Relaxed surfaces of Au10PdZnTl6P8As4 (Pm)

Miller indices refer to the conventional cell with roughly a = 5.9 Å, b = 11.2 Å, c = 9.9 Å, beta = 106.0°. A slab's termination, or an adsorbate's site, needn't be the most stable one. Unless it was free, the lattice is the bulk crystal's, which may come from another functional.

A (001) slab (4 As, 10 Au, 8 P, 1 Pd, 6 Tl and 1 Zn atoms), relaxed in r2SCAN with the first 11 atoms held:
30
Lattice="5.9959 0 0 0 11.458 0 0 0 23.1699" pbc="T T F"
Pd 4.304 5.729 9.475
Tl 1.687 0 10.454
Tl 0.898 5.729 10.541
Au 4.514 0 11.224
P 4.71 2.364 11.298
P 4.71 9.094 11.298
Au 0.947 2.895 11.927
Au 0.947 8.563 11.927
Zn 3.845 5.729 11.98
P 3.184 3.418 12.534
P 3.184 8.04 12.534
Tl 2.854 0 7.286
Tl 2.226 5.729 7.526
As 5.762 2.481 7.82
As 5.762 8.977 7.82
Au 5.658 0 8.144
Au 2.012 2.795 8.82
Au 2.012 8.663 8.82
P 4.256 3.354 9.369
P 4.256 8.104 9.369
Tl 0.655 0 14.097
Au 3.548 0 14.163
P 3.681 2.391 14.421
P 3.681 9.067 14.421
Tl 5.49 5.729 14.482
Au 5.964 2.846 14.93
Au 5.964 8.612 14.93
Au 2.319 5.729 15.506
As 2.176 3.275 15.952
As 2.176 8.183 15.952

A (001) slab (4 As, 10 Au, 8 P, 1 Pd, 6 Tl and 1 Zn atoms), relaxed in r2SCAN with the first 15 atoms held:
30
Lattice="5.9959 0 0 0 11.458 0 0 0 23.1699" pbc="T T F"
Tl 2.854 0 6.036
Tl 2.226 5.729 6.276
As 5.762 2.481 6.57
As 5.762 8.977 6.57
Au 5.658 0 6.894
Au 2.012 2.795 7.57
Au 2.012 8.663 7.57
P 4.256 3.354 8.119
P 4.256 8.104 8.119
Pd 4.304 5.729 8.225
Tl 1.687 0 9.204
Tl 0.898 5.729 9.291
Au 4.514 0 9.974
P 4.71 2.364 10.048
P 4.71 9.094 10.048
Au 0.946 2.874 10.692
Au 0.946 8.584 10.692
Zn 4.02 5.729 10.78
P 3.193 3.38 11.28
P 3.193 8.078 11.28
Tl 0.68 0 12.867
Au 3.575 0 12.936
P 3.704 2.384 13.174
P 3.704 9.074 13.174
Tl 5.459 5.729 13.331
Au 5.988 2.848 13.675
Au 5.988 8.61 13.675
Au 2.331 5.729 14.253
As 2.198 3.274 14.701
As 2.198 8.184 14.701

A (001) slab (4 As, 10 Au, 8 P, 1 Pd, 6 Tl and 1 Zn atoms), relaxed in r2SCAN with the first 15 atoms held:
30
Lattice="5.9959 0 0 0 11.458 0 0 0 23.1699" pbc="T T F"
As 2.176 3.275 5.968
As 2.176 8.183 5.968
Au 2.319 5.729 6.414
Au 5.964 2.846 6.99
Au 5.964 8.612 6.99
Tl 5.49 5.729 7.438
P 3.681 2.391 7.499
P 3.681 9.067 7.499
Tl 0.655 0 7.823
Au 3.548 0 7.757
P 3.184 3.418 9.386
P 3.184 8.04 9.386
Zn 3.845 5.729 9.94
Au 0.947 2.895 9.993
Au 0.947 8.563 9.993
Au 4.514 0 10.716
P 4.705 2.391 10.664
P 4.705 9.067 10.664
Tl 0.66 5.729 10.929
Tl 1.567 0 11.301
Pd 4.303 5.729 12.438
P 4.238 3.368 12.573
P 4.238 8.09 12.573
Au 1.993 2.772 13.075
Au 1.993 8.686 13.075
Au 5.639 0 13.745
Tl 1.836 5.729 13.996
As 5.75 2.469 14.098
As 5.75 8.989 14.098
Tl 2.806 0 14.516

A (001) slab with H added as an adsorbate (8 As, 20 Au, 1 H, 16 P, 2 Pd, 12 Tl and 2 Zn atoms), relaxed in r2SCAN with the first 30 atoms held:
61
Lattice="-11.9919 0 0 -5.9959 -11.458 0 0 0 23.1699" pbc="T T F"
Tl -9.138 0 6.036
Tl -3.142 0 6.036
Tl -9.766 -5.729 6.276
Tl -3.77 -5.729 6.276
As -12.226 -8.977 6.57
As -6.23 -8.977 6.57
As -12.226 -2.481 6.57
As -6.23 -2.481 6.57
Au -6.334 0 6.894
Au -0.338 0 6.894
Au -15.976 -8.663 7.57
Au -9.98 -8.663 7.57
Au -9.98 -2.795 7.57
Au -3.984 -2.795 7.57
P -13.732 -8.104 8.119
P -7.736 -8.104 8.119
P -13.732 -3.354 8.119
P -7.736 -3.354 8.119
Pd -13.684 -5.729 8.225
Pd -7.688 -5.729 8.225
Tl -10.305 0 9.204
Tl -4.309 0 9.204
Tl -11.094 -5.729 9.291
Tl -5.098 -5.729 9.291
P -13.278 -9.094 10.048
P -7.282 -9.094 10.048
P -7.282 -2.364 10.048
P -1.286 -2.364 10.048
Au -7.478 0 9.974
Au -1.482 0 9.974
Au -11.042 -8.575 10.687
Au -5.042 -8.579 10.683
Au -11.039 -2.878 10.689
Au -5.047 -2.876 10.694
Zn -13.861 -5.704 10.776
Zn -7.867 -5.723 10.775
P -14.786 -8.051 11.263
P -8.795 -8.055 11.273
P -8.791 -3.391 11.284
P -2.8 -3.385 11.289
Tl -11.306 -11.442 12.745
Tl -11.313 -0.083 12.689
Au -8.419 -11.454 12.932
Au -8.416 -0.014 12.938
P -14.214 -9.104 13.124
P -8.339 -9.083 13.164
P -8.282 -2.384 13.175
P -2.277 -2.362 13.173
Tl -12.462 -5.695 13.308
Tl -6.722 -5.672 13.51
Au -11.978 -8.583 13.693
Au -6.095 -8.63 13.653
Au -11.994 -2.834 13.699
Au -5.994 -2.811 13.695
Au -9.649 -5.711 14.325
As -15.828 -8.009 14.393
Au -3.607 -5.551 14.367
As -9.785 -8.173 14.734
As -9.785 -3.249 14.724
As -3.778 -3.138 14.764
H -15.521 -8.586 15.753

A (001) slab with H added as an adsorbate (8 As, 20 Au, 1 H, 16 P, 2 Pd, 12 Tl and 2 Zn atoms), relaxed in r2SCAN with the first 30 atoms held:
61
Lattice="-11.9919 0 0 -5.9959 -11.458 0 0 0 23.1699" pbc="T T F"
Tl -9.138 0 6.036
Tl -3.142 0 6.036
Tl -9.766 -5.729 6.276
Tl -3.77 -5.729 6.276
As -12.226 -8.977 6.57
As -6.23 -8.977 6.57
As -12.226 -2.481 6.57
As -6.23 -2.481 6.57
Au -6.334 0 6.894
Au -0.338 0 6.894
Au -15.976 -8.663 7.57
Au -9.98 -8.663 7.57
Au -9.98 -2.795 7.57
Au -3.984 -2.795 7.57
P -13.732 -8.104 8.119
P -7.736 -8.104 8.119
P -13.732 -3.354 8.119
P -7.736 -3.354 8.119
Pd -13.684 -5.729 8.225
Pd -7.688 -5.729 8.225
Tl -10.305 0 9.204
Tl -4.309 0 9.204
Tl -11.094 -5.729 9.291
Tl -5.098 -5.729 9.291
P -13.278 -9.094 10.048
P -7.282 -9.094 10.048
P -7.282 -2.364 10.048
P -1.286 -2.364 10.048
Au -7.478 0 9.974
Au -1.482 0 9.974
Au -11.052 -8.559 10.686
Au -5.035 -8.606 10.686
Au -11.052 -2.899 10.686
Au -5.035 -2.852 10.686
Zn -13.882 -5.729 10.794
Zn -8.025 -5.729 10.895
P -14.786 -8.079 11.289
P -8.806 -8.05 11.268
H -6.438 -5.729 11.344
P -8.806 -3.408 11.268
P -2.794 -3.379 11.289
Tl -17.308 -11.443 12.87
Au -8.418 -11.437 12.917
Au -8.418 -0.021 12.917
Tl -5.317 -0.015 12.87
P -14.283 -9.095 13.171
P -8.292 -9.052 13.16
P -8.292 -2.406 13.16
P -2.292 -2.363 13.171
Tl -12.579 -5.729 13.421
Au -12.005 -8.625 13.673
Au -6.002 -8.6 13.661
Au -6.002 -2.858 13.661
Au -12.005 -2.833 13.673
Tl -6.665 -5.729 13.889
Au -9.692 -5.729 14.29
Au -3.629 -5.729 14.263
As -15.783 -8.191 14.694
As -9.804 -8.195 14.705
As -9.804 -3.263 14.705
As -3.791 -3.267 14.694

A (001) slab with H added as an adsorbate (8 As, 20 Au, 1 H, 16 P, 2 Pd, 12 Tl and 2 Zn atoms), relaxed in r2SCAN with the first 30 atoms held:
61
Lattice="-11.9919 0 0 -5.9959 -11.458 0 0 0 23.1699" pbc="T T F"
As -15.812 -8.183 5.968
As -9.816 -8.183 5.968
As -9.816 -3.275 5.968
As -3.82 -3.275 5.968
Au -9.673 -5.729 6.414
Au -3.677 -5.729 6.414
Au -12.023 -8.612 6.99
Au -6.027 -8.612 6.99
Au -12.023 -2.846 6.99
Au -6.027 -2.846 6.99
Tl -12.497 -5.729 7.438
Tl -6.502 -5.729 7.438
P -14.307 -9.067 7.499
P -8.311 -9.067 7.499
P -8.311 -2.391 7.499
P -2.315 -2.391 7.499
Tl -11.337 0 7.823
Au -8.444 0 7.757
Tl -5.341 0 7.823
Au -2.448 0 7.757
P -14.804 -8.04 9.386
P -8.808 -8.04 9.386
P -8.808 -3.418 9.386
P -2.812 -3.418 9.386
Zn -14.143 -5.729 9.94
Zn -8.147 -5.729 9.94
Au -11.045 -8.563 9.993
Au -5.049 -8.563 9.993
Au -11.045 -2.895 9.993
Au -5.049 -2.895 9.993
P -13.285 -9.074 10.656
P -7.282 -9.08 10.658
P -7.288 -2.39 10.669
P -1.292 -2.394 10.666
Au -7.484 -0.003 10.732
Au -1.477 -0.007 10.721
Tl -5.305 -5.729 10.875
Tl -11.353 -5.72 10.957
Tl -4.406 -0.071 11.19
Tl -16.409 -11.448 11.268
Pd -13.74 -5.72 12.438
Pd -7.636 -5.737 12.432
P -13.838 -8.052 12.536
P -7.676 -8.081 12.574
P -7.765 -3.391 12.566
P -1.778 -3.369 12.574
Au -16.026 -8.73 13.097
Au -9.907 -8.595 13.061
Au -10.023 -2.811 13.052
Au -4.029 -2.81 13.079
As -12.194 -9.139 13.786
Au -6.409 -0.139 13.802
Au -0.341 -0.033 13.761
Tl -4.261 -5.768 13.982
Tl -10.089 -5.671 13.992
As -6.247 -9.028 14.143
As -6.269 -2.569 14.143
As -12.248 -2.504 14.106
Tl -3.181 -0.073 14.359
Tl -9.275 -0.16 14.488
H -12.489 -8.552 15.149

A (001) slab (8 As, 20 Au, 16 P, 2 Pd, 12 Tl and 2 Zn atoms), relaxed in r2SCAN with the first 30 atoms held:
60
Lattice="-11.9919 0 0 -5.9959 -11.458 0 0 0 23.1699" pbc="T T F"
Tl -9.138 0 6.036
Tl -3.142 0 6.036
Tl -9.766 -5.729 6.276
Tl -3.77 -5.729 6.276
As -12.226 -8.977 6.57
As -6.23 -8.977 6.57
As -12.226 -2.481 6.57
As -6.23 -2.481 6.57
Au -6.334 0 6.894
Au -0.338 0 6.894
Au -15.976 -8.663 7.57
Au -9.98 -8.663 7.57
Au -9.98 -2.795 7.57
Au -3.984 -2.795 7.57
P -13.732 -8.104 8.119
P -7.736 -8.104 8.119
P -13.732 -3.354 8.119
P -7.736 -3.354 8.119
Pd -13.684 -5.729 8.225
Pd -7.688 -5.729 8.225
Tl -10.305 0 9.204
Tl -4.309 0 9.204
Tl -11.094 -5.729 9.291
Tl -5.098 -5.729 9.291
P -13.278 -9.094 10.048
P -7.282 -9.094 10.048
P -7.282 -2.364 10.048
P -1.286 -2.364 10.048
Au -7.478 0 9.974
Au -1.482 0 9.974
Au -11.045 -8.581 10.685
Au -5.05 -8.582 10.697
Au -11.045 -2.873 10.687
Au -5.049 -2.88 10.691
Zn -13.974 -5.728 10.781
Zn -7.969 -5.728 10.781
P -14.793 -8.077 11.279
P -8.8 -8.075 11.276
P -8.801 -3.379 11.277
P -2.802 -3.383 11.279
Tl -17.314 -11.456 12.869
Au -14.422 -11.451 12.94
Au -8.42 -11.453 12.93
Tl -11.313 -11.442 12.866
P -14.285 -9.068 13.176
P -8.292 -9.069 13.172
P -8.297 -2.377 13.17
P -2.295 -2.379 13.169
Tl -12.536 -5.726 13.345
Tl -6.546 -5.716 13.354
Au -12.002 -8.607 13.681
Au -6.007 -8.605 13.67
Au -12.004 -2.845 13.677
Au -6.012 -2.829 13.674
Au -9.661 -5.725 14.27
Au -3.669 -5.713 14.253
As -15.794 -8.168 14.697
As -9.794 -8.183 14.705
As -9.797 -3.267 14.704
As -3.805 -3.257 14.699

A (001) slab with CO added as an adsorbate (8 As, 20 Au, 1 C, 1 O, 16 P, 2 Pd, 12 Tl and 2 Zn atoms), relaxed in r2SCAN with the first 30 atoms held:
62
Lattice="-11.9919 0 0 -5.9959 -11.458 0 0 0 23.1699" pbc="T T F"
As -15.812 -8.183 5.968
As -9.816 -8.183 5.968
As -9.816 -3.275 5.968
As -3.82 -3.275 5.968
Au -9.673 -5.729 6.414
Au -3.677 -5.729 6.414
Au -12.023 -8.612 6.99
Au -6.027 -8.612 6.99
Au -12.023 -2.846 6.99
Au -6.027 -2.846 6.99
Tl -12.497 -5.729 7.438
Tl -6.502 -5.729 7.438
P -14.307 -9.067 7.499
P -8.311 -9.067 7.499
P -8.311 -2.391 7.499
P -2.315 -2.391 7.499
Tl -11.337 0 7.823
Au -8.444 0 7.757
Tl -5.341 0 7.823
Au -2.448 0 7.757
P -14.804 -8.04 9.386
P -8.808 -8.04 9.386
P -8.808 -3.418 9.386
P -2.812 -3.418 9.386
Zn -14.143 -5.729 9.94
Zn -8.147 -5.729 9.94
Au -11.045 -8.563 9.993
Au -5.049 -8.563 9.993
Au -11.045 -2.895 9.993
Au -5.049 -2.895 9.993
P -13.285 -9.08 10.64
P -1.293 -2.378 10.639
Au -7.471 -11.447 10.698
P -7.289 -9.063 10.666
P -7.289 -2.396 10.666
Au -7.471 -0.011 10.698
Tl -11.417 -5.729 10.917
Tl -5.198 -5.729 11.126
Tl -16.417 -11.437 11.293
Tl -4.424 -0.02 11.293
Pd -7.712 -5.729 12.447
P -13.81 -8.126 12.531
P -1.818 -3.333 12.529
P -7.792 -8.097 12.577
Pd -13.854 -5.729 12.576
P -7.791 -3.361 12.577
Au -10.048 -8.691 13.048
Au -10.047 -2.768 13.048
Au -16.041 -8.684 13.056
Au -4.049 -2.775 13.055
Au -12.397 -11.454 13.76
Au -0.405 -0.006 13.761
Tl -10.181 -5.73 13.915
As -12.285 -8.989 14.073
As -6.277 -8.996 14.099
As -12.285 -2.471 14.072
As -6.276 -2.464 14.099
Tl -15.244 -11.452 14.508
Tl -3.253 -0.01 14.508
C -13.973 -5.732 14.555
Tl -5.654 -5.735 14.571
O -14.017 -5.742 15.692

A (001) slab with CO added as an adsorbate (8 As, 20 Au, 1 C, 1 O, 16 P, 2 Pd, 12 Tl and 2 Zn atoms), relaxed in r2SCAN with the first 30 atoms held:
62
Lattice="-11.9919 0 0 -5.9959 -11.458 0 0 0 23.1699" pbc="T T F"
Tl -9.138 0 6.036
Tl -3.142 0 6.036
Tl -9.766 -5.729 6.276
Tl -3.77 -5.729 6.276
As -12.226 -8.977 6.57
As -6.23 -8.977 6.57
As -12.226 -2.481 6.57
As -6.23 -2.481 6.57
Au -6.334 0 6.894
Au -0.338 0 6.894
Au -15.976 -8.663 7.57
Au -9.98 -8.663 7.57
Au -9.98 -2.795 7.57
Au -3.984 -2.795 7.57
P -13.732 -8.104 8.119
P -7.736 -8.104 8.119
P -13.732 -3.354 8.119
P -7.736 -3.354 8.119
Pd -13.684 -5.729 8.225
Pd -7.688 -5.729 8.225
Tl -10.305 0 9.204
Tl -4.309 0 9.204
Tl -11.094 -5.729 9.291
Tl -5.098 -5.729 9.291
P -13.278 -9.094 10.048
P -7.282 -9.094 10.048
P -7.282 -2.364 10.048
P -1.286 -2.364 10.048
Au -7.478 0 9.974
Au -1.482 0 9.974
Au -11.046 -8.58 10.694
Au -5.047 -8.584 10.686
Au -11.046 -2.878 10.694
Au -5.047 -2.874 10.686
Zn -13.956 -5.729 10.777
Zn -8.016 -5.729 10.769
P -14.794 -8.077 11.28
P -8.797 -8.077 11.28
P -8.797 -3.381 11.28
P -2.802 -3.381 11.28
Au -8.418 -11.456 12.938
Tl -11.31 0 12.857
Au -8.418 -0.002 12.938
Tl -5.314 0 12.857
P -14.286 -9.076 13.174
P -8.288 -9.071 13.176
P -8.288 -2.387 13.176
P -2.294 -2.382 13.174
Tl -6.517 -5.729 13.349
Tl -12.551 -5.729 13.353
Au -12.004 -8.613 13.677
Au -6.004 -8.613 13.681
Au -12.004 -2.845 13.677
Au -6.004 -2.845 13.681
Au -9.672 -5.729 14.264
Au -3.649 -5.729 14.279
As -15.788 -8.188 14.707
As -9.798 -8.187 14.703
As -9.798 -3.271 14.703
As -3.796 -3.27 14.707
C -7.055 -5.729 16.574
O -7.442 -5.729 17.63

A (001) slab (8 As, 20 Au, 16 P, 2 Pd, 12 Tl and 2 Zn atoms), relaxed in r2SCAN with the first 30 atoms held:
60
Lattice="-11.9919 0 0 -5.9959 -11.458 0 0 0 23.1699" pbc="T T F"
As -15.812 -8.183 5.968
As -9.816 -8.183 5.968
As -9.816 -3.275 5.968
As -3.82 -3.275 5.968
Au -9.673 -5.729 6.414
Au -3.677 -5.729 6.414
Au -12.023 -8.612 6.99
Au -6.027 -8.612 6.99
Au -12.023 -2.846 6.99
Au -6.027 -2.846 6.99
Tl -12.497 -5.729 7.438
Tl -6.502 -5.729 7.438
P -14.307 -9.067 7.499
P -8.311 -9.067 7.499
P -8.311 -2.391 7.499
P -2.315 -2.391 7.499
Tl -11.337 0 7.823
Au -8.444 0 7.757
Tl -5.341 0 7.823
Au -2.448 0 7.757
P -14.804 -8.04 9.386
P -8.808 -8.04 9.386
P -8.808 -3.418 9.386
P -2.812 -3.418 9.386
Zn -14.143 -5.729 9.94
Zn -8.147 -5.729 9.94
Au -11.045 -8.563 9.993
Au -5.049 -8.563 9.993
Au -11.045 -2.895 9.993
Au -5.049 -2.895 9.993
P -13.283 -9.067 10.663
P -7.287 -9.067 10.663
P -7.287 -2.391 10.663
P -1.291 -2.391 10.662
Au -7.478 0 10.712
Au -1.482 0 10.713
Tl -11.338 -5.729 10.926
Tl -5.338 -5.729 10.921
Tl -10.423 -0.001 11.311
Tl -4.427 0.001 11.312
Pd -13.69 -5.729 12.439
Pd -7.684 -5.729 12.438
P -13.75 -8.091 12.573
P -7.754 -8.09 12.572
P -13.75 -3.367 12.573
P -7.754 -3.368 12.573
Au -15.996 -8.685 13.074
Au -9.999 -8.686 13.075
Au -9.999 -2.771 13.075
Au -4.004 -2.773 13.074
Au -6.356 -11.457 13.742
Au -6.356 -0.001 13.743
Tl -10.155 -5.729 13.986
Tl -4.17 -5.729 13.99
As -12.238 -8.991 14.098
As -6.243 -8.989 14.097
As -12.238 -2.467 14.097
As -6.243 -2.469 14.098
Tl -15.179 -11.442 14.53
Tl -3.186 -0.017 14.532
